Relaxed surfaces of Ca3NiMnO6 (R-3c)

Miller indices refer to the conventional cell with roughly a = 9.2 Å, c = 10.7 Å. A slab's termination, or an adsorbate's site, needn't be the most stable one. Unless it was free, the lattice is the bulk crystal's, which may come from another functional.

A (11-20) slab with H2O added as an adsorbate (12 Ca, 2 H, 4 Mn, 4 Ni and 25 O atoms, net moment 4 μB), relaxed in r2SCAN+U with the first 15 atoms held:
47
Lattice="6.3231 0 0 -0.4625 8.7649 0 0 0 22.8678" pbc="T T F"
Ca 0.78 0.601 6.469
Ca 2.139 3.784 6.469
O 0.171 5.538 6.454
O 2.285 7.614 6.454
O 2.798 1.639 6.929
O 0.12 2.746 6.929
Ca 4.39 6.575 6.881
O 5.069 0.09 7.352
O 4.173 4.294 7.352
Ni 4.621 2.193 7.818
Mn 6.019 4.396 7.842
Ni 1.228 6.576 7.849
Mn 2.76 8.755 7.842
O 1.527 4.535 8.476
O 0.929 8.614 8.476
O 5.682 5.985 8.862
O 3.094 7.168 8.864
Ca 1.473 2.192 9.241
O 3.645 1.094 9.364
O 5.604 3.304 9.38
Ca 3.578 4.977 9.61
Ca 5.192 8.178 9.61
Ca 0.407 4.978 10.748
Ca 2.026 8.162 10.759
O 0.496 1.081 10.995
O 2.501 3.282 10.998
Ca 4.631 2.199 11.142
O 2.51 5.964 11.468
O -0.108 7.152 11.507
O 4.072 8.634 11.869
O 4.695 4.571 11.976
Ni 1.481 2.178 12.541
Mn 2.862 4.389 12.525
Ni 4.328 6.601 12.486
Mn -0.418 8.76 12.515
O 1.019 4.23 12.941
O 1.884 0.051 13.02
O 5.97 1.604 13.421
O 3.287 2.753 13.456
Ca 1.098 6.519 13.505
Ca 3.91 0.574 13.905
O 3.169 5.651 13.91
O 5.362 7.659 13.92
Ca 5.401 3.69 13.968
H 4.204 5.535 14.949
H 5.367 6.434 15.248
O 5.127 5.507 15.457

A (11-20) slab with H2O added as an adsorbate (12 Ca, 2 H, 4 Mn, 4 Ni and 25 O atoms, net moment 4 μB), relaxed in r2SCAN+U with the first 15 atoms held:
47
Lattice="6.3231 0 0 -0.4625 8.7649 0 0 0 22.8678" pbc="T T F"
Ca 0.78 0.601 6.469
Ca 2.139 3.784 6.469
O 0.171 5.538 6.454
O 2.285 7.614 6.454
O 2.798 1.639 6.929
O 0.12 2.746 6.929
Ca 4.39 6.575 6.881
O 5.069 0.09 7.352
O 4.173 4.294 7.352
Ni 4.621 2.193 7.818
Mn 6.019 4.396 7.842
Ni 1.228 6.576 7.849
Mn 2.76 8.755 7.842
O 1.527 4.535 8.476
O 0.929 8.614 8.476
O 5.684 5.982 8.864
O 3.101 7.168 8.866
Ca 1.453 2.184 9.224
O 3.645 1.077 9.379
O 5.6 3.285 9.366
Ca 3.579 4.982 9.606
Ca 5.21 8.179 9.608
Ca 0.407 4.953 10.765
Ca 2.087 8.157 10.786
O 2.438 3.322 10.925
O 0.471 1.103 11.047
Ca 4.601 2.197 11.14
O 2.533 5.987 11.518
O -0.053 7.16 11.46
O 4.696 4.542 11.903
O 4.123 8.629 11.978
Ni 1.495 2.202 12.45
Mn 2.868 4.37 12.483
Ni 4.372 6.536 12.549
Mn -0.357 8.648 12.522
O 1.013 4.224 12.984
O 1.476 8.759 13.023
O 3.313 2.695 13.27
O 6.132 1.584 13.526
Ca 1.267 6.49 13.526
O 3.338 5.455 13.932
O 5.517 7.511 13.903
Ca 3.892 0.673 14.063
Ca 5.143 3.811 14.127
H 6.222 1.494 14.495
O 4.902 2.074 15.682
H 4.846 2.081 16.637

A (11-20) slab with H2O added as an adsorbate (12 Ca, 2 H, 4 Mn, 4 Ni and 25 O atoms, net moment 4 μB), relaxed in r2SCAN+U with the first 15 atoms held:
47
Lattice="6.3231 0 0 -0.4625 8.7649 0 0 0 22.8678" pbc="T T F"
Ca 0.78 0.601 6.469
Ca 2.139 3.784 6.469
O 0.171 5.538 6.454
O 2.285 7.614 6.454
O 2.798 1.639 6.929
O 0.12 2.746 6.929
Ca 4.39 6.575 6.881
O 5.069 0.09 7.352
O 4.173 4.294 7.352
Ni 4.621 2.193 7.818
Mn 6.019 4.396 7.842
Ni 1.228 6.576 7.849
Mn 2.76 8.755 7.842
O 1.527 4.535 8.476
O 0.929 8.614 8.476
O 5.68 5.988 8.858
O 3.089 7.169 8.867
Ca 1.484 2.185 9.244
O 3.648 1.106 9.352
O 5.61 3.313 9.39
Ca 3.583 4.979 9.59
Ca 5.182 8.182 9.606
Ca 0.402 4.993 10.762
Ca 1.997 8.13 10.795
O 0.534 1.068 10.999
O 2.565 3.286 10.989
Ca 4.663 2.187 11.145
O 2.533 5.927 11.463
O -0.149 7.119 11.514
O 4.045 8.65 11.809
O 4.694 4.582 12.054
Ni 4.297 6.611 12.413
Mn 2.852 4.34 12.487
Mn -0.448 8.729 12.513
Ni 1.464 2.12 12.578
O 1.028 4.169 12.88
O 1.367 8.752 13.072
O 5.954 1.569 13.403
O 3.268 2.739 13.463
Ca 0.839 6.418 13.754
Ca 3.873 0.514 13.882
O 5.226 7.677 13.875
Ca 5.438 3.617 14.015
O 3.088 5.752 13.969
H 3.776 5.655 14.645
O 5.922 5.256 15.375
H 5.685 5.792 16.131

A (11-20) slab with NH3 added as an adsorbate (12 Ca, 3 H, 4 Mn, 1 N, 4 Ni and 24 O atoms, net moment 4 μB), relaxed in r2SCAN+U with the first 15 atoms held:
48
Lattice="6.3231 0 0 -0.4625 8.7649 0 0 0 22.8678" pbc="T T F"
Ca 0.78 0.601 6.469
Ca 2.139 3.784 6.469
O 0.171 5.538 6.454
O 2.285 7.614 6.454
O 2.798 1.639 6.929
O 0.12 2.746 6.929
Ca 4.39 6.575 6.881
O 5.069 0.09 7.352
O 4.173 4.294 7.352
Ni 4.621 2.193 7.818
Mn 6.019 4.396 7.842
Ni 1.228 6.576 7.849
Mn 2.76 8.755 7.842
O 1.527 4.535 8.476
O 0.929 8.614 8.476
O 5.684 5.992 8.868
O 3.091 7.172 8.867
Ca 1.472 2.19 9.225
O 3.648 1.083 9.368
O 5.615 3.284 9.367
Ca 3.578 4.975 9.599
Ca 5.178 8.172 9.616
Ca 0.411 4.991 10.747
Ca 2.019 8.169 10.781
O 2.475 3.279 10.947
O 0.499 1.034 11.017
Ca 4.618 2.225 11.148
O 2.524 5.995 11.454
O -0.146 7.156 11.615
O 4.695 4.56 11.868
O 4.056 8.656 11.9
Ni 4.31 6.594 12.447
Mn 0.033 0.052 12.534
Ni 1.43 2.263 12.539
Mn 2.876 4.39 12.475
O 1.033 4.252 12.891
O 1.83 0.035 13.1
O 5.944 1.691 13.382
O 3.259 2.77 13.401
Ca 1.241 6.458 13.602
Ca 3.839 0.693 13.909
O 3.317 5.539 13.86
Ca 5.344 3.912 13.984
O 5.127 7.802 14.039
H 5.578 7.253 14.722
N -0.121 5.662 15.463
H 5.383 5.866 16.032
H 0.604 5.462 16.152

A (11-20) slab with NH3 added as an adsorbate (12 Ca, 3 H, 4 Mn, 1 N, 4 Ni and 24 O atoms, net moment 4 μB), relaxed in r2SCAN+U with the first 15 atoms held:
48
Lattice="6.3231 0 0 -0.4625 8.7649 0 0 0 22.8678" pbc="T T F"
Ca 0.78 0.601 6.469
Ca 2.139 3.784 6.469
O 0.171 5.538 6.454
O 2.285 7.614 6.454
O 2.798 1.639 6.929
O 0.12 2.746 6.929
Ca 4.39 6.575 6.881
O 5.069 0.09 7.352
O 4.173 4.294 7.352
Ni 4.621 2.193 7.818
Mn 6.019 4.396 7.842
Ni 1.228 6.576 7.849
Mn 2.76 8.755 7.842
O 1.527 4.535 8.476
O 0.929 8.614 8.476
O 5.682 5.985 8.864
O 3.094 7.168 8.865
Ca 1.467 2.191 9.241
O 3.645 1.09 9.367
O 5.603 3.298 9.375
Ca 3.578 4.977 9.613
Ca 5.195 8.176 9.614
Ca 0.409 4.978 10.744
Ca 2.033 8.168 10.754
O 0.484 1.084 11.007
O 2.477 3.282 10.992
Ca 4.625 2.202 11.135
O 2.511 5.975 11.478
O -0.092 7.162 11.511
O 4.691 4.562 11.933
O 4.08 8.625 11.888
Ni 1.463 2.194 12.545
Mn 2.858 4.394 12.522
Ni 4.356 6.582 12.516
Mn -0.412 8.759 12.529
O 1.892 0.068 13.024
O 1.013 4.253 12.957
O 5.965 1.622 13.442
O 3.28 2.754 13.453
Ca 1.171 6.538 13.477
Ca 3.917 0.604 13.892
Ca 5.355 3.757 13.944
O 3.235 5.586 13.909
O 5.405 7.629 13.934
H 5.429 6.427 15.392
H 4.262 5.409 15.683
N 5.274 5.499 15.816
H 5.485 5.548 16.805

A (11-20) slab (12 Ca, 4 Mn, 4 Ni and 24 O atoms, net moment 4 μB), relaxed in r2SCAN+U with the first 15 atoms held:
44
Lattice="6.3231 0 0 -0.4625 8.7649 0 0 0 22.8678" pbc="T T F"
Ca 0.78 0.601 6.469
Ca 2.139 3.784 6.469
O 0.171 5.538 6.454
O 2.285 7.614 6.454
O 2.798 1.639 6.929
O 0.12 2.746 6.929
Ca 4.39 6.575 6.881
O 5.069 0.09 7.352
O 4.173 4.294 7.352
Ni 4.621 2.193 7.818
Mn 6.019 4.396 7.842
Ni 1.228 6.576 7.849
Mn 2.76 8.755 7.842
O 1.527 4.535 8.476
O 0.929 8.614 8.476
O 5.683 5.983 8.867
O 3.095 7.167 8.867
Ca 1.46 2.192 9.24
O 3.641 1.091 9.368
O 5.601 3.295 9.37
Ca 3.578 4.977 9.615
Ca 5.201 8.173 9.617
Ca 0.418 4.977 10.752
Ca 2.04 8.173 10.755
O 0.482 1.091 11.003
O 2.44 3.296 10.997
Ca 4.62 2.193 11.128
O 2.523 5.982 11.502
O -0.066 7.166 11.501
O 4.69 4.535 11.894
O 4.091 8.616 11.892
Ni 1.456 2.198 12.548
Mn 2.86 4.394 12.524
Ni 4.39 6.572 12.519
Mn -0.401 8.754 12.529
O 1.907 0.084 13.02
O 1.011 4.289 13.011
O 5.961 1.637 13.442
O 3.281 2.743 13.436
Ca 1.228 6.571 13.486
Ca 3.94 0.598 13.899
Ca 5.297 3.78 13.901
O 3.334 5.531 13.915
O 5.445 7.61 13.914

A (11-20) slab with H added as an adsorbate (12 Ca, 1 H, 4 Mn, 4 Ni and 24 O atoms, net moment 5 μB), relaxed in r2SCAN+U with the first 15 atoms held:
45
Lattice="6.3231 0 0 -0.4625 8.7649 0 0 0 22.8678" pbc="T T F"
Ca 0.78 0.601 6.469
Ca 2.139 3.784 6.469
O 0.171 5.538 6.454
O 2.285 7.614 6.454
O 2.798 1.639 6.929
O 0.12 2.746 6.929
Ca 4.39 6.575 6.881
O 5.069 0.09 7.352
O 4.173 4.294 7.352
Ni 4.621 2.193 7.818
Mn 6.019 4.396 7.842
Ni 1.228 6.576 7.849
Mn 2.76 8.755 7.842
O 1.527 4.535 8.476
O 0.929 8.614 8.476
O 5.678 5.974 8.846
O 3.102 7.172 8.873
Ca 1.451 2.194 9.238
O 3.632 1.081 9.377
O 5.6 3.282 9.353
Ca 3.597 4.986 9.6
Ca 5.226 8.139 9.64
Ca 0.447 4.953 10.746
Ca 2.082 8.151 10.782
O 2.475 3.325 10.953
Ca 4.602 2.21 11.104
O 0.467 1.237 11.157
O 0.009 7.079 11.396
O 2.59 5.995 11.51
O 4.744 4.554 11.886
O 4.103 8.688 11.981
Ni 1.688 2.182 12.471
Mn 2.93 4.406 12.505
Ni 4.477 6.571 12.498
Mn -0.363 8.745 12.574
O 1.083 4.207 13.015
O 1.934 0.174 13.132
O 3.439 2.731 13.333
Ca 1.277 6.556 13.453
O 3.382 5.519 13.912
O 5.529 7.517 13.933
Ca 3.965 0.596 14.037
Ca 5.3 3.944 14.021
O 5.793 1.837 14.61
H 0.252 1.4 14.952

A (11-20) slab with H added as an adsorbate (12 Ca, 1 H, 4 Mn, 4 Ni and 24 O atoms, net moment 5 μB), relaxed in r2SCAN+U with the first 15 atoms held:
45
Lattice="6.3231 0 0 -0.4625 8.7649 0 0 0 22.8678" pbc="T T F"
Ca 0.78 0.601 6.469
Ca 2.139 3.784 6.469
O 0.171 5.538 6.454
O 2.285 7.614 6.454
O 2.798 1.639 6.929
O 0.12 2.746 6.929
Ca 4.39 6.575 6.881
O 5.069 0.09 7.352
O 4.173 4.294 7.352
Ni 4.621 2.193 7.818
Mn 6.019 4.396 7.842
Ni 1.228 6.576 7.849
Mn 2.76 8.755 7.842
O 1.527 4.535 8.476
O 0.929 8.614 8.476
O 5.688 6 8.873
O 3.092 7.175 8.871
Ca 1.456 2.188 9.22
O 5.593 3.293 9.345
O 3.655 1.058 9.396
Ca 3.566 4.956 9.578
Ca 5.194 8.205 9.603
Ca 0.406 4.972 10.743
Ca 1.993 8.182 10.816
O 0.465 1.116 10.952
O 2.447 3.27 10.953
Ca 4.633 2.207 11.139
O 2.484 5.976 11.443
O -0.194 7.087 11.714
O 4.666 4.505 11.808
O 4 8.548 12.086
Ni 4.298 6.495 12.266
Ni 1.333 2.234 12.501
Mn 2.846 4.362 12.456
Mn 6.309 0.011 12.618
O 1.017 4.226 12.9
O 1.802 0.005 13.178
O 3.221 2.794 13.411
O 5.887 1.634 13.526
Ca 1.276 6.456 13.624
O 3.383 5.568 13.809
Ca 3.722 0.792 13.953
Ca 5.322 3.959 13.974
O 6.005 5.878 15.039
H 5.12 6.21 15.216

A (11-20) slab with H added as an adsorbate (12 Ca, 1 H, 4 Mn, 4 Ni and 24 O atoms, net moment 5 μB), relaxed in r2SCAN+U with the first 15 atoms held:
45
Lattice="6.3231 0 0 -0.4625 8.7649 0 0 0 22.8678" pbc="T T F"
Ca 0.78 0.601 6.469
Ca 2.139 3.784 6.469
O 0.171 5.538 6.454
O 2.285 7.614 6.454
O 2.798 1.639 6.929
O 0.12 2.746 6.929
Ca 4.39 6.575 6.881
O 5.069 0.09 7.352
O 4.173 4.294 7.352
Ni 4.621 2.193 7.818
Mn 6.019 4.396 7.842
Ni 1.228 6.576 7.849
Mn 2.76 8.755 7.842
O 1.527 4.535 8.476
O 0.929 8.614 8.476
O 5.688 6.001 8.874
O 3.091 7.176 8.873
Ca 1.46 2.186 9.216
O 5.595 3.289 9.344
O 3.659 1.056 9.394
Ca 3.568 4.958 9.576
Ca 5.192 8.203 9.608
Ca 0.406 4.971 10.744
Ca 1.992 8.182 10.823
O 0.476 1.111 10.949
O 2.449 3.274 10.94
Ca 4.634 2.204 11.141
O 2.483 5.978 11.436
O -0.192 7.08 11.726
O 4.667 4.504 11.794
O 4 8.555 12.071
Ni 4.299 6.497 12.247
Mn 2.852 4.364 12.444
Ni 1.33 2.247 12.482
Mn 6.313 0.01 12.616
O 1.019 4.224 12.892
O 1.335 8.749 13.194
O 3.22 2.787 13.388
O 5.887 1.631 13.516
Ca 1.286 6.441 13.648
O 3.402 5.565 13.793
Ca 3.714 0.789 13.947
Ca 5.322 3.959 13.978
O -0.212 5.76 15.129
H 5.348 6.194 15.516

A (11-20) slab with H added as an adsorbate (12 Ca, 1 H, 4 Mn, 4 Ni and 24 O atoms, net moment 5 μB), relaxed in r2SCAN+U with the first 15 atoms held:
45
Lattice="6.3231 0 0 -0.4625 8.7649 0 0 0 22.8678" pbc="T T F"
Ca 0.78 0.601 6.469
Ca 2.139 3.784 6.469
O 0.171 5.538 6.454
O 2.285 7.614 6.454
O 2.798 1.639 6.929
O 0.12 2.746 6.929
Ca 4.39 6.575 6.881
O 5.069 0.09 7.352
O 4.173 4.294 7.352
Ni 4.621 2.193 7.818
Mn 6.019 4.396 7.842
Ni 1.228 6.576 7.849
Mn 2.76 8.755 7.842
O 1.527 4.535 8.476
O 0.929 8.614 8.476
O 5.687 6.002 8.872
O 3.094 7.177 8.869
Ca 1.462 2.185 9.219
O 5.593 3.291 9.347
O 3.661 1.054 9.398
Ca 3.565 4.958 9.572
Ca 5.197 8.202 9.609
Ca 0.406 4.975 10.74
Ca 1.994 8.169 10.82
O 2.463 3.27 10.943
O 0.473 1.118 10.952
Ca 4.636 2.208 11.142
O 2.458 5.962 11.401
O -0.17 7.092 11.722
O 4.666 4.531 11.81
O 4.005 8.538 12.083
Ni 4.348 6.506 12.316
Mn 2.854 4.376 12.439
Ni 1.342 2.247 12.488
Mn 0.003 0.013 12.614
O 1.02 4.225 12.888
O 1.344 8.759 13.195
O 3.23 2.789 13.382
O 5.891 1.631 13.521
Ca 1.288 6.44 13.647
O 3.387 5.551 13.836
Ca 3.723 0.791 13.95
Ca 5.327 3.942 13.985
O -0.225 5.769 15.121
H 5.324 6.201 15.485

A (11-20) slab with H added as an adsorbate (12 Ca, 1 H, 4 Mn, 4 Ni and 24 O atoms, net moment 5 μB), relaxed in r2SCAN+U with the first 15 atoms held:
45
Lattice="6.3231 0 0 -0.4625 8.7649 0 0 0 22.8678" pbc="T T F"
Ca 0.78 0.601 6.469
Ca 2.139 3.784 6.469
O 0.171 5.538 6.454
O 2.285 7.614 6.454
O 2.798 1.639 6.929
O 0.12 2.746 6.929
Ca 4.39 6.575 6.881
O 5.069 0.09 7.352
O 4.173 4.294 7.352
Ni 4.621 2.193 7.818
Mn 6.019 4.396 7.842
Ni 1.228 6.576 7.849
Mn 2.76 8.755 7.842
O 1.527 4.535 8.476
O 0.929 8.614 8.476
O 5.687 5.974 8.873
O 3.09 7.149 8.874
Ca 1.458 2.199 9.216
O 3.646 1.097 9.344
O 5.581 3.329 9.394
Ca 3.586 4.946 9.607
Ca 5.21 8.192 9.575
Ca 2.049 8.179 10.743
Ca 0.463 4.968 10.823
O 0.471 1.109 10.938
O 2.438 3.275 10.952
Ca 4.607 2.181 11.14
O -0.029 7.171 11.436
O 2.647 6.072 11.731
O 4.111 8.647 11.793
O 4.777 4.594 12.07
Ni 4.478 6.653 12.245
Mn 0.065 0.021 12.444
Ni 1.593 2.132 12.482
Mn 2.926 4.376 12.619
O 1.898 0.156 12.895
O 1.121 4.41 13.203
O 6.024 1.599 13.387
O 3.353 2.75 13.517
Ca 1.166 6.713 13.651
O 5.369 7.585 13.793
Ca 5.527 3.597 13.944
Ca 3.922 0.422 13.978
O 2.658 7.397 15.145
H 3.411 6.968 15.554

A (11-20) slab with H added as an adsorbate (12 Ca, 1 H, 4 Mn, 4 Ni and 24 O atoms, net moment 5 μB), relaxed in r2SCAN+U with the first 15 atoms held:
45
Lattice="6.3231 0 0 -0.4625 8.7649 0 0 0 22.8678" pbc="T T F"
Ca 0.78 0.601 6.469
Ca 2.139 3.784 6.469
O 0.171 5.538 6.454
O 2.285 7.614 6.454
O 2.798 1.639 6.929
O 0.12 2.746 6.929
Ca 4.39 6.575 6.881
O 5.069 0.09 7.352
O 4.173 4.294 7.352
Ni 4.621 2.193 7.818
Mn 6.019 4.396 7.842
Ni 1.228 6.576 7.849
Mn 2.76 8.755 7.842
O 1.527 4.535 8.476
O 0.929 8.614 8.476
O 5.69 5.991 8.88
O 3.102 7.16 8.86
Ca 1.449 2.206 9.232
O 3.642 1.085 9.364
O 5.597 3.27 9.368
Ca 3.586 4.97 9.623
Ca 5.202 8.165 9.634
Ca 2.029 8.119 10.681
Ca 0.413 5.011 10.797
O 2.367 3.381 10.959
O 0.648 1.062 11.075
Ca 4.513 2.162 11.184
O 2.561 6.012 11.546
O -0.011 7.204 11.567
O 4.701 4.488 11.847
O 3.834 8.635 11.976
Ni 1.35 2.41 12.472
Mn 2.901 4.414 12.511
Mn 0.052 0.024 12.569
Ni 4.352 6.679 12.59
O 1.045 4.34 13.09
O 3.264 2.68 13.31
O 6.064 1.712 13.476
Ca 1.303 6.549 13.69
Ca 5.285 3.832 13.911
O 3.447 5.457 13.923
O 5.46 7.664 13.975
Ca 4.1 0.6 14.132
O 1.834 8.397 14.853
H 0.966 8.746 15.074

A (11-20) slab with CO added as an adsorbate (1 C, 12 Ca, 4 Mn, 4 Ni and 25 O atoms, net moment 4 μB), relaxed in r2SCAN+U with the first 15 atoms held:
46
Lattice="6.3231 0 0 -0.4625 8.7649 0 0 0 22.8678" pbc="T T F"
Ca 0.78 0.601 6.469
Ca 2.139 3.784 6.469
O 0.171 5.538 6.454
O 2.285 7.614 6.454
O 2.798 1.639 6.929
O 0.12 2.746 6.929
Ca 4.39 6.575 6.881
O 5.069 0.09 7.352
O 4.173 4.294 7.352
Ni 4.621 2.193 7.818
Mn 6.019 4.396 7.842
Ni 1.228 6.576 7.849
Mn 2.76 8.755 7.842
O 1.527 4.535 8.476
O 0.929 8.614 8.476
O 5.684 5.982 8.867
O 3.096 7.166 8.865
Ca 1.455 2.192 9.24
O 3.64 1.087 9.372
O 5.599 3.293 9.367
Ca 3.581 4.974 9.612
Ca 5.2 8.173 9.613
Ca 0.42 4.979 10.756
Ca 2.041 8.174 10.751
O 0.459 1.093 10.997
O 2.435 3.296 10.998
Ca 4.617 2.191 11.134
O 2.533 5.988 11.498
O -0.063 7.172 11.495
O 4.695 4.529 11.886
O 4.088 8.603 11.916
Ni 1.454 2.199 12.549
Mn 2.864 4.396 12.52
Ni 4.404 6.573 12.502
Mn -0.403 8.76 12.523
O 1.903 0.11 12.992
O 1.018 4.308 13.017
O 5.959 1.638 13.443
O 3.278 2.76 13.435
Ca 1.273 6.589 13.497
Ca 3.911 0.628 13.924
Ca 5.308 3.794 13.907
O 3.359 5.535 13.909
O 5.495 7.575 13.914
C 3.998 7.511 15.792
O 4.497 6.788 16.508
